Relaxed structures from a DFT study of interstitial H in amorphous In-Zn oxide (In:Zn = 1:3)

They can include metastable forms and reference structures, such as a clean host or a free molecule. Learned potentials proposed many of the starting structures, and made any amorphous part.

A periodic cell (HIn18O81Zn54, charge +1), relaxed in HSE06:
154
Lattice="12.3963 0 0 0 12.3963 0 0 0 12.3963" pbc="T T T"
Zn 5.49 2.104 0.141
O 10.439 2.095 0.217
O 2.596 4.513 0.177
In 10.111 6.805 0.169
O 1.787 7.247 0.232
O 11.135 8.702 0.234
Zn 5.18 11.338 0.341
O 1.573 1.49 0.368
Zn 7.263 4.463 0.408
O 9.116 5.023 0.612
Zn 0.633 5.716 1.033
Zn 3.357 8.192 0.963
Zn 8.727 2.24 1.149
O 1.223 10.239 1.113
Zn 12.239 2.03 1.213
Zn 6.986 8.843 1.209
O 4.681 0.696 1.299
O 4.684 6.669 1.275
O 5.682 3.758 1.356
Zn 12.191 11.507 1.352
O 8.74 8.03 1.528
O 6.591 10.705 1.518
In 8.526 11.254 1.666
Zn 2.818 0.966 1.805
In 3.81 4.732 1.786
O 12.026 3.832 1.894
O 11.39 6.56 2.058
Zn 10.496 8.93 2.079
O 8.032 0.729 2.165
O 10.449 10.9 2.277
In 10.193 4.665 2.401
O 1.919 5.462 2.649
Zn 6.046 0.473 2.685
O 12.11 0.606 2.662
O 8.595 3.382 2.797
O 3.356 8.48 2.878
Zn 1.997 9.93 2.905
O 2.312 2.388 3.2
O 6.84 5.978 3.162
Zn 0.958 3.879 3.309
In 5.186 7.299 3.307
O 2.343 11.896 3.278
In 6.431 3.974 3.47
O 6.697 8.702 3.459
In 8.353 7.341 3.579
Zn 8.42 1.734 3.843
O 4.393 4.434 3.77
Zn 10.772 12.079 3.847
O 10.093 8.538 3.939
O 6.483 1.972 3.977
O 0.855 8.552 4.023
In 2.241 6.93 4.066
In 1.086 1.007 4.196
O 9.827 5.725 4.165
In 11.579 7.033 4.189
O 5.611 11.761 4.248
Zn 6.704 10.252 4.649
Zn 3.756 11.625 4.604
Zn 3.564 2.983 4.657
O 8.524 10.989 4.829
O 9.879 1.075 4.858
O 0.069 2.823 4.871
O 4.055 6.955 5.044
O 0.69 5.88 5.174
O 3.968 1.201 5.448
O 11.807 10.966 5.364
Zn 5.893 0.908 5.526
Zn 8.435 5.12 5.508
In 10.047 9.816 5.605
O 6.591 4.354 5.716
O 2.87 10.277 5.705
Zn 10.719 2.563 5.786
O 8.132 7.04 5.759
In 0.898 9.44 5.962
Zn 8.655 0.072 6.131
Zn 0.842 4.101 6.145
O 11.499 8.001 6.221
H 1.857 11.911 6.171
O 1.391 0.374 6.269
Zn 5.101 5.477 6.275
O 2.688 3.501 6.424
O 9.295 3.731 6.497
O 5.897 9.818 6.532
In 3.934 8.707 6.628
O 7.238 1.127 6.836
Zn 9.796 7.228 6.829
Zn 7.428 3.052 7.002
O 1.979 7.937 7.138
Zn 0.369 6.645 7.173
O 5.21 7.21 7.221
In 7.069 8.179 7.161
Zn 12.095 11.878 7.205
In 3.085 1.476 7.262
O 9.01 9.034 7.254
O 10.006 11.738 7.384
O 11.158 2.302 7.721
O 0.073 4.769 7.838
O 0.987 10.437 7.933
Zn 10.494 4.247 8.062
Zn 5.584 10.854 8.241
Zn 2.772 4.262 8.302
O 4.626 4.786 8.298
O 4.207 12.39 8.31
O 9.82 6.139 8.353
Zn 10.316 0.836 8.627
Zn 9.138 10.46 8.574
Zn 0.319 2.303 8.813
O 2.26 2.337 8.924
O 7.184 3.642 8.884
Zn 1.46 8.582 8.947
O 4.079 9.633 8.88
Zn 2.696 11.085 8.878
Zn 5.088 6.561 9.024
O 7.038 7.225 9.045
O 12.158 0.207 9.142
O 0.029 7.284 9.105
O 7.316 10.341 9.324
Zn 10.616 7.754 9.481
In 8.27 5.643 9.728
O 10.565 9.747 9.706
Zn 12.279 10.722 9.72
Zn 5.446 3.881 9.83
Zn 0.223 5.527 9.899
O 8.991 0.698 10.014
O 9.717 3.995 10.042
O 2.048 4.91 9.97
Zn 4.247 0.674 10.209
In 8.236 2.573 10.255
Zn 7.6 8.583 10.366
O 4.201 7.088 10.629
O 1.235 9.575 10.602
O 2.475 12.16 10.569
O 0.194 2.641 10.745
Zn 4.559 9.036 10.698
Zn 7.495 11.751 10.703
O 9.168 7.366 10.774
O 4.396 2.57 10.886
Zn 0.716 0.646 11.05
O 6.598 5.196 11.076
In 2.262 3.045 11.179
O 5.761 12.319 11.151
Zn 2.7 6.106 11.343
Zn 11.038 3.715 11.53
Zn 10.158 0.463 11.628
Zn 10.381 10.101 11.591
O 11.774 5.539 11.711
O 6.339 8.498 11.801
O 11.748 11.76 11.825
Zn 2.275 10.767 11.896
Zn 5.654 6.66 11.952
O 8.912 11.277 12.012
O 7.419 2.494 12.107
Zn 0.619 8.69 12.275
O 3.919 9.848 12.351

A periodic cell (HIn18O81Zn54, charge +1), relaxed in r2SCAN:
154
Lattice="12.3963 0 0 0 12.3963 0 0 0 12.3963" pbc="T T T"
Zn 5.502 2.085 0.143
O 10.429 2.114 0.217
O 2.541 4.513 0.171
In 10.107 6.83 0.172
O 1.774 7.253 0.187
O 11.162 8.719 0.216
O 1.553 1.498 0.338
Zn 5.154 11.352 0.329
Zn 7.257 4.466 0.428
O 9.107 5.028 0.607
Zn 3.346 8.172 0.941
Zn 0.623 5.708 1.007
O 1.249 10.22 1.109
Zn 12.233 2.03 1.203
Zn 8.725 2.228 1.161
Zn 6.954 8.851 1.247
O 4.667 0.696 1.294
O 4.657 6.632 1.255
O 5.678 3.741 1.358
Zn 12.243 11.513 1.413
O 8.744 8.07 1.528
O 6.561 10.73 1.52
In 8.533 11.208 1.648
Zn 2.797 0.961 1.792
O 12.031 3.858 1.817
In 3.779 4.687 1.786
O 11.38 6.579 2.067
Zn 10.536 8.933 2.074
O 8.044 0.702 2.162
O 10.47 10.901 2.282
In 10.197 4.665 2.406
Zn 6.038 0.426 2.677
O 12.133 0.646 2.671
O 1.885 5.459 2.66
O 8.609 3.356 2.824
O 3.351 8.438 2.856
Zn 2.044 9.925 2.924
O 6.861 5.965 3.128
O 2.314 2.391 3.183
O 2.344 11.893 3.229
Zn 0.941 3.853 3.264
In 5.175 7.256 3.293
O 6.674 8.698 3.442
In 6.447 3.954 3.473
In 8.355 7.347 3.58
O 4.399 4.433 3.779
Zn 10.749 12.133 3.784
Zn 8.404 1.684 3.854
O 10.085 8.56 3.941
O 6.477 1.94 3.98
O 0.828 8.564 4.002
In 2.226 6.939 4.071
O 9.845 5.71 4.202
In 11.577 7.06 4.212
In 1.123 0.992 4.254
O 5.57 11.758 4.256
Zn 6.666 10.249 4.638
Zn 3.702 11.633 4.628
Zn 3.546 2.992 4.667
O 0.018 2.925 4.793
O 8.472 11.025 4.814
O 9.883 1.077 4.888
O 4.049 6.914 5.056
O 0.69 5.947 5.287
O 11.777 11.043 5.297
O 3.917 1.188 5.424
Zn 5.84 0.902 5.535
O 2.902 10.112 5.503
Zn 8.456 5.137 5.554
In 10.029 9.879 5.596
Zn 10.693 2.679 5.696
O 6.618 4.359 5.714
O 8.141 7.052 5.765
In 0.895 9.537 5.926
Zn 8.575 0.087 6.14
Zn 0.826 4.103 6.134
O 1.231 0.509 6.303
Zn 5.1 5.463 6.267
O 11.515 8.103 6.254
O 2.661 3.502 6.413
O 5.894 9.835 6.526
O 9.306 3.733 6.567
In 3.944 8.682 6.591
Zn 11.749 0.119 6.724
Zn 9.814 7.295 6.831
O 7.176 1.138 6.859
Zn 7.391 3.051 7.011
In 2.951 1.373 7.229
Zn 0.371 6.669 7.193
O 5.222 7.196 7.219
O 1.962 8.03 7.224
In 7.069 8.197 7.18
O 8.994 9.071 7.247
H 1.281 11.565 7.326
O 9.958 11.761 7.365
O 11.249 1.99 7.512
O 1.222 10.705 7.824
O 0.008 4.662 7.87
Zn 10.471 4.293 8.072
Zn 5.623 10.874 8.229
Zn 2.814 4.21 8.273
O 4.654 4.786 8.272
O 9.827 6.192 8.345
O 4.238 12.383 8.315
Zn 9.165 10.454 8.594
Zn 10.348 0.762 8.749
Zn 0.296 2.322 8.769
O 2.261 2.318 8.934
O 7.19 3.674 8.877
O 4.171 9.597 8.923
Zn 5.079 6.568 9.025
O 0.079 7.212 9.118
O 7.022 7.25 9.076
Zn 1.626 8.396 9.09
Zn 2.854 11.034 9.064
O 12.161 0.242 9.312
O 7.34 10.343 9.334
Zn 10.67 7.741 9.495
Zn 12.346 10.743 9.492
O 10.663 9.744 9.643
In 8.268 5.662 9.724
Zn 5.449 3.899 9.828
O 2.088 4.918 9.92
Zn 0.219 5.418 9.899
O 9.744 3.988 9.994
O 8.975 0.689 10.055
Zn 4.292 0.731 10.179
In 8.23 2.581 10.256
Zn 7.626 8.607 10.393
O 1.276 9.619 10.505
O 4.196 7.086 10.632
O 2.538 12.188 10.637
O 0.166 2.734 10.69
Zn 4.644 9.028 10.736
Zn 7.499 11.741 10.73
O 9.187 7.394 10.76
O 4.42 2.598 10.89
Zn 0.688 0.635 11.06
In 2.255 3.029 11.146
O 6.603 5.188 11.081
O 5.777 12.349 11.162
Zn 2.696 6.09 11.327
Zn 11.029 3.731 11.546
Zn 10.505 10.155 11.54
Zn 10.156 0.455 11.677
O 11.761 5.559 11.7
O 6.353 8.477 11.827
Zn 2.29 10.815 11.949
O 11.746 11.773 11.931
Zn 5.657 6.632 11.966
O 8.932 11.223 11.988
O 7.423 2.498 12.121
Zn 0.637 8.722 12.23
O 3.925 9.837 12.357

A periodic cell (HIn18O81Zn54, charge +1), relaxed in HSE06:
154
Lattice="12.3963 0 0 0 12.3963 0 0 0 12.3963" pbc="T T T"
Zn 5.492 2.112 0.147
O 10.431 2.115 0.214
O 2.59 4.5 0.173
In 10.107 6.824 0.171
O 1.777 7.252 0.186
O 11.15 8.709 0.212
Zn 5.174 11.357 0.33
O 1.556 1.509 0.35
Zn 7.263 4.476 0.424
O 9.115 5.036 0.619
Zn 3.347 8.171 0.948
Zn 0.615 5.732 1.022
O 1.244 10.211 1.112
Zn 12.228 2.029 1.22
Zn 8.728 2.248 1.161
Zn 6.971 8.85 1.244
O 4.677 0.705 1.293
O 4.674 6.643 1.267
O 5.682 3.763 1.363
Zn 12.234 11.499 1.419
O 8.741 8.039 1.536
O 6.592 10.727 1.511
In 8.54 11.247 1.61
Zn 2.804 0.964 1.803
O 12.017 3.858 1.834
In 3.793 4.712 1.792
O 11.38 6.584 2.075
Zn 10.508 8.924 2.072
O 8.05 0.716 2.156
O 10.445 10.893 2.277
In 10.196 4.679 2.408
Zn 6.04 0.436 2.682
O 12.132 0.63 2.685
O 1.896 5.463 2.653
O 8.611 3.376 2.821
O 3.347 8.433 2.861
Zn 2.043 9.924 2.925
O 2.303 2.383 3.196
O 6.845 5.968 3.167
O 2.342 11.895 3.239
Zn 0.942 3.857 3.262
In 5.173 7.268 3.302
O 6.673 8.691 3.442
In 6.432 3.959 3.471
In 8.347 7.341 3.583
Zn 8.406 1.706 3.842
O 4.393 4.419 3.772
Zn 10.741 12.122 3.788
O 10.077 8.544 3.946
O 6.478 1.954 3.968
O 0.829 8.557 4.012
In 2.221 6.938 4.062
O 9.842 5.719 4.192
In 11.576 7.06 4.212
In 1.12 0.994 4.252
O 5.567 11.759 4.253
Zn 6.668 10.255 4.632
Zn 3.698 11.635 4.641
Zn 3.534 2.987 4.672
O 0.024 2.922 4.797
O 8.477 11.015 4.828
O 9.877 1.079 4.88
O 4.039 6.917 5.043
O 0.69 5.947 5.258
O 11.761 11.015 5.307
O 3.918 1.186 5.439
Zn 5.842 0.914 5.52
Zn 8.448 5.127 5.534
O 2.897 10.102 5.512
In 10.021 9.86 5.581
Zn 10.699 2.666 5.703
O 6.617 4.348 5.714
O 8.132 7.044 5.764
In 0.894 9.525 5.924
Zn 8.587 0.083 6.141
Zn 0.826 4.107 6.134
O 11.511 8.086 6.247
O 1.232 0.496 6.289
Zn 5.11 5.454 6.282
O 2.657 3.493 6.422
O 5.885 9.811 6.524
O 9.318 3.742 6.566
In 3.936 8.664 6.569
Zn 11.748 0.104 6.718
O 7.185 1.146 6.836
Zn 9.801 7.291 6.822
Zn 7.408 3.053 7.021
In 2.94 1.366 7.223
Zn 0.364 6.672 7.186
O 5.215 7.197 7.21
O 1.956 8.034 7.213
In 7.063 8.187 7.167
O 8.985 9.068 7.223
H 1.279 11.553 7.31
O 9.959 11.767 7.376
O 11.268 1.98 7.51
O 1.207 10.706 7.818
O 0.002 4.697 7.851
Zn 10.473 4.318 8.067
Zn 5.605 10.851 8.228
Zn 2.822 4.187 8.288
O 4.654 4.788 8.285
O 9.816 6.206 8.35
O 4.222 12.382 8.308
Zn 9.17 10.437 8.576
Zn 10.338 0.768 8.738
Zn 0.304 2.268 8.793
O 2.268 2.3 8.929
O 7.203 3.672 8.891
O 4.157 9.595 8.933
Zn 5.081 6.573 9.02
O 0.081 7.216 9.127
O 7.027 7.249 9.058
Zn 1.619 8.399 9.082
Zn 2.849 11.042 9.056
O 12.142 0.248 9.342
O 7.348 10.341 9.325
Zn 10.672 7.74 9.502
Zn 12.341 10.747 9.496
O 10.659 9.743 9.646
In 8.271 5.675 9.724
Zn 5.46 3.897 9.832
O 2.09 4.904 9.933
Zn 0.231 5.424 9.897
O 9.747 4.008 9.998
O 8.973 0.727 10.053
Zn 4.287 0.724 10.18
In 8.246 2.61 10.276
Zn 7.622 8.602 10.382
O 1.268 9.617 10.504
O 4.197 7.085 10.631
O 2.532 12.18 10.643
O 0.184 2.738 10.699
Zn 4.638 9.029 10.745
Zn 7.505 11.757 10.698
O 9.185 7.385 10.767
O 4.414 2.595 10.887
Zn 0.702 0.63 11.085
O 6.617 5.203 11.079
O 5.775 12.33 11.145
In 2.258 3.035 11.158
Zn 2.71 6.076 11.34
Zn 11.041 3.735 11.548
Zn 10.506 10.156 11.542
Zn 10.173 0.464 11.655
O 11.764 5.564 11.707
O 6.36 8.483 11.823
Zn 2.292 10.787 11.94
O 11.747 11.771 11.94
Zn 5.656 6.648 11.958
O 8.939 11.24 11.968
O 7.423 2.514 12.12
Zn 0.63 8.716 12.235
O 3.93 9.84 12.368

A periodic cell (HIn18O81Zn54, charge +1), relaxed in r2SCAN:
154
Lattice="12.3963 0 0 0 12.3963 0 0 0 12.3963" pbc="T T T"
O 10.424 2.116 0.216
O 2.58 4.541 0.178
In 10.125 6.827 0.19
O 1.779 7.267 0.217
O 11.149 8.731 0.236
O 1.586 1.481 0.318
Zn 5.472 2.239 0.256
Zn 5.184 11.307 0.268
Zn 7.306 4.482 0.438
O 9.145 5.017 0.618
Zn 0.629 5.728 1.008
Zn 3.339 8.194 0.974
O 1.211 10.256 1.094
O 4.688 0.688 1.198
Zn 12.252 2.041 1.181
Zn 8.724 2.222 1.167
O 4.669 6.687 1.28
Zn 6.961 8.87 1.253
O 5.699 3.833 1.381
Zn 12.203 11.544 1.367
O 8.745 8.089 1.526
O 6.557 10.759 1.501
In 8.532 11.221 1.725
Zn 2.803 0.957 1.795
O 12.056 3.87 1.787
In 3.783 4.764 1.808
O 11.402 6.581 2.058
Zn 10.538 8.958 2.082
O 8.03 0.717 2.182
O 10.482 10.926 2.294
In 10.222 4.65 2.427
O 12.111 0.661 2.641
Zn 6.038 0.414 2.652
O 1.9 5.501 2.655
O 8.597 3.375 2.812
O 3.368 8.506 2.885
Zn 1.998 9.953 2.88
O 6.862 6.003 3.142
O 2.301 2.407 3.164
O 2.332 11.915 3.226
Zn 0.945 3.903 3.264
In 5.201 7.323 3.308
In 6.45 3.995 3.5
O 6.708 8.751 3.464
In 8.373 7.37 3.584
O 4.397 4.474 3.79
Zn 8.39 1.719 3.868
O 6.445 1.962 3.94
O 10.105 8.576 3.931
Zn 10.796 12.118 3.855
O 0.879 8.62 4.02
In 2.251 6.971 4.085
In 1.054 1.042 4.234
O 9.848 5.738 4.176
In 11.596 7.08 4.196
O 5.588 11.765 4.256
Zn 3.548 3.013 4.632
Zn 3.71 11.671 4.568
Zn 6.69 10.271 4.723
O 12.369 2.987 4.762
O 8.515 10.999 4.833
O 9.874 1.093 4.868
O 4.08 6.962 5.06
O 0.707 5.954 5.211
O 11.832 11.009 5.303
O 3.926 1.238 5.41
Zn 5.851 0.938 5.519
Zn 8.464 5.138 5.53
In 10.088 9.855 5.621
O 6.603 4.359 5.72
O 3.002 10.283 5.728
Zn 10.724 2.593 5.782
O 8.162 7.046 5.761
In 0.978 9.568 5.947
Zn 8.644 0.083 6.138
Zn 0.794 4.141 6.104
O 11.519 8.057 6.221
O 1.121 0.703 6.264
Zn 5.098 5.457 6.275
O 2.652 3.58 6.395
O 9.278 3.731 6.509
In 3.985 8.666 6.616
O 5.939 9.822 6.611
O 7.212 1.13 6.825
Zn 9.851 7.241 6.827
Zn 7.425 3.047 7.004
In 2.826 1.491 7.14
O 2.003 7.974 7.141
H 3.882 11.6 7.055
Zn 12.18 12.008 7.126
Zn 0.392 6.687 7.159
O 5.255 7.171 7.237
In 7.117 8.159 7.2
O 9.047 9.034 7.267
O 10.04 11.744 7.36
O 11.123 2.333 7.742
O 0.071 4.784 7.839
O 0.965 10.467 7.926
O 4.001 12.13 7.873
Zn 10.488 4.257 8.071
Zn 2.768 4.274 8.275
O 4.63 4.777 8.306
O 9.818 6.142 8.348
Zn 5.683 10.674 8.461
Zn 10.327 0.83 8.627
Zn 9.193 10.47 8.565
Zn 0.314 2.352 8.789
O 2.279 2.338 8.942
O 7.178 3.636 8.885
Zn 1.47 8.578 8.94
Zn 2.639 10.996 8.935
Zn 5.086 6.555 9.044
O 4.093 9.6 8.951
O 7.03 7.226 9.102
O 0.034 7.295 9.094
O 12.163 0.232 9.179
O 7.418 10.273 9.373
Zn 10.62 7.745 9.488
Zn 12.251 10.724 9.647
In 8.268 5.63 9.738
O 10.573 9.735 9.728
Zn 5.448 3.882 9.833
O 2.052 4.929 9.949
Zn 0.208 5.52 9.868
O 8.982 0.668 10.013
O 9.712 3.999 10.061
In 8.236 2.56 10.268
Zn 7.638 8.563 10.437
Zn 4.168 0.714 10.518
O 2.496 12.168 10.54
O 1.247 9.616 10.572
O 0.162 2.681 10.73
O 4.22 7.069 10.657
Zn 7.527 11.731 10.72
O 9.183 7.355 10.786
Zn 4.578 9.017 10.757
O 5.643 11.96 10.831
O 4.417 2.585 10.946
Zn 0.669 0.661 11.014
O 6.597 5.168 11.105
In 2.226 3.077 11.171
Zn 2.683 6.128 11.325
Zn 10.147 0.476 11.649
Zn 11.028 3.753 11.557
Zn 10.396 10.139 11.604
O 11.782 5.574 11.685
O 6.336 8.491 11.847
O 11.739 11.78 11.848
Zn 2.259 10.794 11.906
Zn 5.667 6.633 11.986
O 8.903 11.291 12.048
O 7.391 2.451 12.128
Zn 0.619 8.71 12.241
O 3.887 9.847 12.374

A periodic cell (HIn18O81Zn54, charge +1), relaxed in HSE06:
154
Lattice="12.3963 0 0 0 12.3963 0 0 0 12.3963" pbc="T T T"
O 10.427 2.116 0.214
O 2.62 4.534 0.179
In 10.125 6.824 0.183
O 1.783 7.269 0.213
O 11.141 8.722 0.231
O 1.587 1.492 0.331
Zn 5.473 2.247 0.255
Zn 5.201 11.318 0.301
Zn 7.307 4.491 0.431
O 9.15 5.03 0.627
Zn 0.622 5.753 1.02
Zn 3.342 8.193 0.979
O 1.207 10.25 1.099
O 4.694 0.705 1.224
Zn 12.244 2.041 1.199
Zn 8.73 2.245 1.167
O 4.685 6.694 1.29
Zn 6.981 8.866 1.251
O 5.701 3.844 1.384
Zn 12.194 11.532 1.371
O 8.745 8.053 1.531
O 6.595 10.749 1.509
In 8.543 11.263 1.679
Zn 2.806 0.966 1.809
O 12.04 3.873 1.802
In 3.795 4.782 1.809
O 11.4 6.59 2.065
Zn 10.512 8.946 2.079
O 8.035 0.733 2.176
O 10.459 10.915 2.286
In 10.219 4.667 2.423
O 1.91 5.506 2.647
Zn 6.046 0.435 2.669
O 12.103 0.646 2.654
O 8.602 3.394 2.809
O 3.363 8.499 2.887
Zn 1.998 9.954 2.884
O 2.284 2.405 3.177
O 6.849 5.998 3.177
O 2.326 11.919 3.238
Zn 0.94 3.912 3.263
In 5.198 7.322 3.314
In 6.433 3.993 3.497
O 6.704 8.732 3.459
In 8.366 7.357 3.583
O 4.391 4.46 3.777
Zn 8.403 1.74 3.858
O 6.458 1.975 3.944
O 10.094 8.558 3.934
Zn 10.785 12.096 3.863
O 0.879 8.617 4.034
In 2.241 6.974 4.069
In 1.043 1.05 4.227
O 9.846 5.742 4.165
In 11.591 7.079 4.197
O 5.59 11.769 4.258
Zn 3.532 3.013 4.636
Zn 3.708 11.683 4.577
Zn 6.7 10.274 4.694
O 12.373 2.987 4.772
O 9.872 1.09 4.866
O 8.526 10.985 4.852
O 4.064 6.965 5.043
O 0.706 5.955 5.183
O 11.813 10.972 5.316
O 3.925 1.242 5.418
Zn 5.851 0.947 5.516
Zn 8.453 5.117 5.502
In 10.08 9.825 5.614
O 6.599 4.343 5.719
O 3.003 10.271 5.725
Zn 10.728 2.581 5.79
O 8.155 7.029 5.756
In 0.982 9.567 5.947
Zn 8.657 0.075 6.142
Zn 0.796 4.152 6.106
O 1.113 0.684 6.242
O 11.505 8.034 6.214
Zn 5.109 5.435 6.307
O 2.646 3.57 6.401
O 9.285 3.736 6.506
In 3.977 8.641 6.57
O 5.934 9.779 6.582
O 7.219 1.127 6.815
Zn 9.834 7.225 6.82
Zn 7.441 3.041 7.014
H 3.827 11.576 7.05
In 2.802 1.481 7.123
O 2.001 7.981 7.126
Zn 12.174 11.993 7.123
Zn 0.386 6.694 7.15
O 5.24 7.168 7.227
In 7.11 8.132 7.176
O 9.032 9.022 7.251
O 10.044 11.75 7.376
O 11.13 2.34 7.751
O 0.065 4.804 7.829
O 3.965 12.123 7.848
O 0.967 10.46 7.924
Zn 10.489 4.264 8.065
Zn 2.778 4.244 8.292
O 4.629 4.781 8.321
O 9.81 6.149 8.356
Zn 5.687 10.631 8.403
Zn 10.331 0.833 8.628
Zn 9.196 10.451 8.55
Zn 0.317 2.327 8.807
O 2.284 2.318 8.928
O 7.185 3.628 8.899
Zn 1.456 8.584 8.928
Zn 5.084 6.566 9.042
O 4.104 9.616 8.971
Zn 2.646 11 8.95
O 7.033 7.225 9.079
O 0.034 7.298 9.098
O 12.167 0.234 9.183
O 7.411 10.288 9.357
Zn 10.619 7.745 9.489
Zn 12.253 10.726 9.646
In 8.272 5.644 9.74
O 10.574 9.736 9.725
Zn 5.458 3.88 9.839
Zn 0.22 5.527 9.864
O 8.983 0.705 10.015
O 2.053 4.914 9.962
O 9.71 4.018 10.069
In 8.248 2.586 10.284
Zn 7.63 8.564 10.417
Zn 4.17 0.713 10.522
O 1.249 9.62 10.569
O 2.499 12.167 10.557
O 0.18 2.681 10.741
O 4.218 7.078 10.657
Zn 7.531 11.753 10.69
O 9.178 7.354 10.788
Zn 4.583 9.028 10.772
O 4.405 2.589 10.948
O 5.667 12.02 10.901
Zn 0.684 0.661 11.029
O 6.609 5.187 11.099
In 2.227 3.083 11.188
Zn 2.696 6.118 11.334
Zn 10.158 0.483 11.633
Zn 11.035 3.757 11.558
Zn 10.405 10.14 11.6
O 11.783 5.581 11.69
O 6.347 8.499 11.841
O 11.743 11.783 11.85
Zn 2.266 10.777 11.91
Zn 5.665 6.651 11.977
O 8.912 11.298 12.023
O 7.398 2.478 12.128
Zn 0.616 8.711 12.241
O 3.898 9.856 12.392

A periodic cell (HIn18O81Zn54, charge -1), relaxed in r2SCAN:
154
Lattice="12.3963 0 0 0 12.3963 0 0 0 12.3963" pbc="T T T"
O 2.595 4.509 0.117
O 1.742 7.269 0.113
Zn 5.534 1.958 0.188
O 10.413 2.104 0.246
In 10.139 6.79 0.151
O 11.144 8.719 0.195
O 1.549 1.459 0.357
Zn 7.249 4.452 0.454
O 9.097 5.033 0.607
Zn 5.174 11.267 0.572
Zn 7.177 8.821 0.796
Zn 0.636 5.718 0.948
Zn 3.293 8.194 0.866
O 1.224 10.299 1.079
Zn 12.25 2.046 1.194
Zn 8.687 2.172 1.184
O 4.627 6.688 1.208
O 4.622 0.654 1.442
O 5.674 3.695 1.378
Zn 12.186 11.561 1.375
O 8.749 8.065 1.508
O 6.555 10.405 1.662
O 12.053 3.868 1.805
In 3.801 4.715 1.764
Zn 2.739 0.982 1.854
O 11.388 6.585 2.008
Zn 10.551 8.963 2.049
In 8.429 11.173 1.991
O 7.897 0.714 2.236
O 10.462 10.929 2.317
In 10.199 4.631 2.365
O 1.906 5.51 2.563
O 12.097 0.683 2.665
Zn 5.929 0.626 2.846
O 8.567 3.366 2.794
O 3.324 8.573 2.754
Zn 1.99 10.026 2.909
O 6.8 6.046 2.977
O 2.286 2.45 3.232
In 5.181 7.467 3.193
Zn 0.942 3.963 3.283
O 2.287 11.967 3.305
In 6.421 4.048 3.489
In 8.31 7.351 3.566
O 4.373 4.441 3.774
Zn 8.389 1.761 3.903
In 2.183 7.034 3.945
O 0.772 8.639 3.919
O 10.03 8.579 3.889
Zn 10.817 12.133 3.873
O 6.675 8.628 4.007
O 6.461 2.046 4.108
O 9.803 5.714 4.092
In 11.515 7.074 4.161
In 1.021 1.11 4.289
O 5.509 11.864 4.387
O 8.46 11.113 4.721
Zn 3.625 11.714 4.711
Zn 3.488 3.029 4.758
O 0.026 3.083 4.843
Zn 6.607 10.361 4.786
O 9.898 1.144 4.875
O 4 7.047 4.893
O 0.666 6.017 5.108
O 11.717 10.971 5.288
Zn 8.47 5.083 5.48
O 2.853 10.145 5.524
O 3.812 1.292 5.638
In 9.952 9.862 5.565
Zn 5.744 1.048 5.658
O 6.538 4.458 5.698
Zn 10.783 2.615 5.837
O 8.256 6.963 5.752
In 0.849 9.502 5.902
Zn 4.694 5.385 6.004
Zn 8.637 0.174 6.128
Zn 0.964 4.276 6.092
O 2.92 4.258 6.239
O 11.448 8.053 6.202
O 0.958 0.768 6.3
O 9.263 3.718 6.507
In 3.894 8.658 6.545
O 5.851 9.769 6.612
O 7.209 1.217 6.875
Zn 9.805 7.298 6.916
Zn 7.337 3.181 7.012
In 6.965 8.003 6.961
Zn 0.342 6.7 7.138
O 5.08 7.063 7.128
O 1.938 7.954 7.129
Zn 12.091 11.953 7.1
O 8.869 9.075 7.185
In 2.798 0.75 7.418
O 9.953 11.761 7.365
O 11.068 2.326 7.802
O 0.021 4.82 7.763
O 0.775 10.37 7.875
Zn 10.473 4.259 8.069
H 6.108 0.717 8.187
Zn 2.899 4.154 8.217
Zn 5.707 10.705 8.332
O 9.816 6.142 8.387
O 4.71 4.668 8.476
Zn 9.108 10.458 8.544
O 5.343 0.213 8.557
Zn 10.33 0.793 8.693
Zn 0.349 2.309 8.694
O 2.269 2.352 8.734
O 7.224 3.619 8.938
O 7.011 7.159 8.926
Zn 1.424 8.599 8.914
O 4.046 9.73 8.898
Zn 2.568 11.058 8.885
Zn 5.055 6.485 8.96
O 0.01 7.296 9.127
O 12.16 0.196 9.186
Zn 10.606 7.718 9.546
O 7.378 10.341 9.451
In 8.226 5.588 9.716
O 10.484 9.723 9.743
Zn 12.183 10.696 9.651
Zn 0.234 5.482 9.804
O 2.051 4.862 9.883
Zn 5.476 3.81 9.971
O 8.997 0.596 10.094
O 9.741 3.989 10.066
Zn 7.615 8.528 10.195
Zn 4.405 0.598 10.286
In 8.304 2.516 10.279
O 1.27 9.681 10.536
O 4.152 7.099 10.554
O 2.579 12.225 10.573
O 0.207 2.626 10.682
Zn 4.508 9.048 10.659
O 9.114 7.333 10.781
Zn 7.476 11.702 10.868
Zn 0.677 0.633 11.017
O 4.41 2.492 10.963
In 2.289 3.009 11.098
O 6.589 5.182 11.125
Zn 2.662 6.084 11.245
Zn 11.089 3.687 11.503
O 5.829 12.373 11.489
O 6.29 8.46 11.594
Zn 10.303 10.137 11.629
O 11.786 5.532 11.652
Zn 10.089 0.416 11.772
Zn 5.577 6.632 11.894
Zn 2.308 10.874 11.92
O 11.708 11.757 11.855
O 7.431 2.491 12.125
Zn 0.626 8.775 12.202
O 8.843 11.239 12.244
O 3.921 9.861 12.339
